Relaxed surfaces of HgIAsO3 (P-1)

Miller indices refer to the conventional cell with roughly a = 4.8 Å, b = 4.9 Å, c = 11.9 Å, alpha = 84.7°, beta = 91.4°, gamma = 119.4°. A slab's termination, or an adsorbate's site, needn't be the most stable one. Unless it was free, the lattice is the bulk crystal's, which may come from another functional.

A (001) slab (2 As, 2 Hg, 2 I and 6 O atoms), relaxed in r2SCAN+rVV10:
12
Lattice="4.7755 0 0 -2.3855 4.2408 0 0 0 23.0355" pbc="T T F"
I 1.104 1.069 7.093
Hg 4.041 1.068 8.937
O 2.562 1.069 10.516
O 0.483 2.684 10.478
O -1.905 3.696 10.479
As 1.964 2.512 11.518
As -0.423 3.868 11.518
O 1.364 1.07 12.519
O -1.33 2.684 12.557
O 1.058 3.696 12.557
Hg -0.114 1.071 14.099
I 2.822 1.07 15.943
